Relaxed structures from a DFT study of the aqueous cleavage of the Si-O bond of Si(CH2Cl)(OH)2-OSiH3 (a cluster model of a low-k film or a silane's monolayer) by OH⁻; 3 further explicit waters

They can include metastable forms and fragments. Learned potentials proposed many of the starting structures.

The reactants' complex (1 C, 1 Cl, 14 H, 7 O and 2 Si atoms, charge -1, singlet), relaxed in B3LYP-D4 in a continuum of water:
25
pbc="F F F"
O 0.238 1.777 0.578
Si -0.674 0.455 0.978
O 0.163 -0.803 1.468
C -1.874 1.054 2.3
Cl -2.973 2.388 1.701
O -1.6 0.066 -0.345
Si -2.307 0.681 -1.688
O 0.637 -2.589 -0.394
O 2.565 0.995 -0.641
O 2.776 -0.553 1.648
O 1.478 -0.905 -2.361
H 1.083 1.582 0.098
H 0.408 -1.929 0.337
H -1.353 1.459 3.178
H -2.537 0.244 2.634
H -3.776 0.484 -1.615
H -2.017 2.129 -1.84
H -1.787 -0.037 -2.88
H -0.192 -3.048 -0.594
H 2.209 0.359 -1.306
H 2.796 0.428 0.133
H 3.144 -1.439 1.517
H 1.774 -0.675 1.621
H 0.699 -0.576 -2.834
H 1.121 -1.547 -1.692

The products' complex (1 C, 1 Cl, 14 H, 7 O and 2 Si atoms, charge -1, singlet), relaxed in B3LYP-D4 in a continuum of water:
25
pbc="F F F"
O 0.277 1.983 0.454
Si 1.454 0.878 0.753
O 1.465 0.527 2.354
C 3.155 1.612 0.452
Cl 3.333 2.217 -1.259
O -1.035 -0.938 -1.198
Si -1.342 -2.168 -2.198
O 1.279 -0.44 -0.19
O -0.691 -0.855 3.178
O -2.348 -0.6 1.054
O -1.169 1.609 -1.786
H -0.227 1.923 -0.401
H 0.693 0.005 2.706
H 3.953 0.874 0.605
H 3.35 2.473 1.107
H -1.747 -1.705 -3.562
H -2.451 -3.041 -1.703
H -0.156 -3.057 -2.389
H 0.37 -0.666 -0.593
H -0.501 -1.8 3.275
H -1.31 -0.792 2.4
H -2.665 0.315 1.024
H -1.861 -0.736 0.183
H -0.672 1.774 -2.601
H -1.156 0.608 -1.663

An intermediate (1 C, 1 Cl, 14 H, 7 O and 2 Si atoms, charge -1, singlet), relaxed in B3LYP-D4 in a continuum of water:
25
pbc="F F F"
O -0.706 0.195 -1.456
Si 0.441 -0.622 -0.482
O 1.024 0.12 0.942
C 1.82 0.255 -1.55
Cl 3.542 -0.268 -1.159
O -0.923 -1.313 0.47
Si -1.367 -2.836 0.841
O 1.277 2.82 1.056
O -1.178 2.737 -0.297
O -2.407 0.822 1.5
O 0.928 -2.204 -0.847
H -1.613 -0.089 -1.268
H 0.504 -0.118 1.724
H 1.818 1.345 -1.416
H 1.707 0.047 -2.623
H -2.577 -2.757 1.704
H -1.724 -3.644 -0.356
H -0.324 -3.577 1.601
H 2.008 3.092 0.481
H 1.274 1.829 1.014
H -0.987 1.938 -0.834
H -2.056 1.557 0.954
H -1.916 0.034 1.171
H 1.76 -2.267 -1.338
H -0.327 2.904 0.17
